Relaxed crystal structures

CaZnSi2O6 (C2/c), relaxed in r2SCAN+rVV10:
{"group": "C2/c", "cell": {"a": 9.776, "b": 8.901, "c": 5.234, "beta": 105.62}, "sites": [["Ca", "4e", 0, 0.1996, 0.25], ["Zn", "4e", 0, 0.5936, 0.25], ["Si", "8f", 0.2135, 0.0933, 0.7707], ["O", "8f", 0.1163, 0.4108, 0.1442], ["O", "8f", 0.14, 0.2505, 0.6763], ["O", "8f", 0.1491, 0.0203, 0.0079]]}

MgZnSi2O6 (Pbca), relaxed in r2SCAN+rVV10:
{"group": "Pbca", "cell": {"a": 18.096, "b": 8.951, "c": 5.234}, "sites": [["Mg", "8c", 0.3756, 0.6524, 0.8894], ["Zn", "8c", 0.3751, 0.5021, 0.3854], ["Si", "8c", 0.2745, 0.3386, 0.0723], ["Si", "8c", 0.4726, 0.3349, 0.7835], ["O", "8c", 0.1852, 0.333, 0.0653], ["O", "8c", 0.3112, 0.5019, 0.0785], ["O", "8c", 0.3058, 0.2361, 0.8383], ["O", "8c", 0.5625, 0.3357, 0.7851], ["O", "8c", 0.4322, 0.4865, 0.6974], ["O", "8c", 0.4471, 0.2044, 0.5787]]}

Zn2Si2O3(BO3)2 (P21), relaxed in r2SCAN+rVV10:
{"group": "P2_1", "cell": {"a": 9.371, "b": 5.157, "c": 8.661, "beta": 114.88}, "sites": [["Zn", "2a", 0.0135, 0.116, 0.9077], ["Zn", "2a", -0.0225, 0.3221, 0.5872], ["B", "2a", 0.1544, 0.6265, 0.8746], ["B", "2a", 0.1586, 0.3105, 0.38], ["Si", "2a", 0.4374, 0.7385, 0.8877], ["Si", "2a", 0.4394, 0.1876, 0.3937], ["O", "2a", 0.1241, 0.3716, 0.8394], ["O", "2a", 0.0915, 0.7666, 0.9656], ["O", "2a", 0.2471, 0.7565, 0.8087], ["O", "2a", 0.1332, 0.5665, 0.3441], ["O", "2a", 0.0914, 0.1757, 0.4687], ["O", "2a", 0.2491, 0.1719, 0.3154], ["O", "2a", 0.4988, 0.7914, 0.7429], ["O", "2a", 0.5099, 0.9525, 0.0352], ["O", "2a", 0.4929, 0.3984, 0.5469]]}

ZnSiO3 (R-3), relaxed in r2SCAN+rVV10:
{"group": "R-3", "cell": {"a": 16, "c": 5.768}, "sites": [["Zn", "18f", 0.3123, 0.2279, 0.5227], ["Si", "18f", 0.208, 0.1587, 0.0253], ["O", "18f", 0.169, 0.0471, 0.0987], ["O", "18f", 0.2462, 0.2287, 0.2511], ["O", "18f", 0.295, 0.1913, 0.8428]]}

MgZnSi2O6 (R-3), relaxed in r2SCAN+rVV10:
{"group": "R-3", "cell": {"a": 15.971, "c": 11.661}, "sites": [["Zn", "18f", 0.6836, 0.7718, 0.0103], ["Mg", "18f", 0.6884, 0.7708, 0.5136], ["Si", "18f", 0.7904, 0.8398, 0.2566], ["Si", "18f", 0.7918, 0.8423, 0.7685], ["O", "18f", 0.8348, 0.9535, 0.2879], ["O", "18f", 0.826, 0.9525, 0.8082], ["O", "18f", 0.7534, 0.7738, 0.3714], ["O", "18f", 0.7498, 0.7683, 0.8765], ["O", "18f", 0.7004, 0.8074, 0.1703], ["O", "18f", 0.7105, 0.8112, 0.6713]]}

ZnBeSi2O6 (R-3), relaxed in r2SCAN+rVV10:
{"group": "R-3", "cell": {"a": 15.727, "c": 10.548}, "sites": [["Zn", "18f", 0.6902, 0.7639, 0.0232], ["Be", "18f", 0.6619, 0.7662, 0.5168], ["Si", "18f", 0.7895, 0.8441, 0.2936], ["Si", "18f", 0.7907, 0.8412, 0.7438], ["O", "18f", 0.8376, 0.9587, 0.3329], ["O", "18f", 0.8254, 0.9546, 0.7783], ["O", "18f", 0.7381, 0.7659, 0.4087], ["O", "18f", 0.7602, 0.7715, 0.8697], ["O", "18f", 0.7081, 0.8238, 0.1878], ["O", "18f", 0.6947, 0.8016, 0.6578]]}

Zn2Si2O3(BO3)2 (P-4), relaxed in r2SCAN+rVV10:
{"group": "P-4", "cell": {"a": 8.959, "c": 10.099}, "sites": [["Zn", "1a", 0, 0, 0], ["Zn", "1c", 0.5, 0.5, 0], ["Zn", "2g", 0, 0.5, 0.0059], ["Zn", "4h", 0.2527, 0.2478, -0.0039], ["B", "4h", 0.0052, 0.2467, 0.1751], ["B", "4h", 0.5028, 0.2524, 0.1721], ["Si", "4h", 0.9452, 0.2165, 0.4533], ["Si", "4h", 0.4459, 0.2855, 0.4493], ["O", "4h", 0.0975, 0.1554, 0.1019], ["O", "4h", 0.9075, 0.343, 0.1127], ["O", "4h", 0.5919, 0.1553, 0.1016], ["O", "4h", 0.4041, 0.3445, 0.106], ["O", "4h", 0.0152, 0.2406, 0.3088], ["O", "4h", 0.5191, 0.2595, 0.3057], ["O", "4h", 0.0801, 0.1739, 0.5533], ["O", "4h", 0.5786, 0.3262, 0.5526], ["O", "4h", 0.3666, 0.1333, 0.495]]}

ZnSiO3 (R-3), relaxed in r2SCAN+rVV10:
{"group": "R-3", "cell": {"a": 4.74, "c": 13.715}, "sites": [["Zn", "6c", 0, 0, 0.3676], ["Si", "6c", 0, 0, 0.16], ["O", "18f", 0.3242, 0.039, 0.2388]]}

ZnBeSi2O6 (R-3), relaxed in r2SCAN+rVV10:
{"group": "R-3", "cell": {"a": 13.822, "c": 14.279}, "sites": [["Zn", "18f", 0.5724, 0.5891, 0.7876], ["Be", "18f", 0.5848, 0.6016, 0.29], ["Si", "18f", 0.8033, 0.8024, 0.7871], ["Si", "18f", 0.813, 0.8036, 0.2831], ["O", "18f", 0.8979, 0.8234, 0.7082], ["O", "18f", 0.8913, 0.8148, 0.192], ["O", "18f", 0.6827, 0.7289, 0.7348], ["O", "18f", 0.6829, 0.7213, 0.2513], ["O", "18f", 0.8188, 0.7439, 0.8807], ["O", "18f", 0.8551, 0.7606, 0.3716]]}
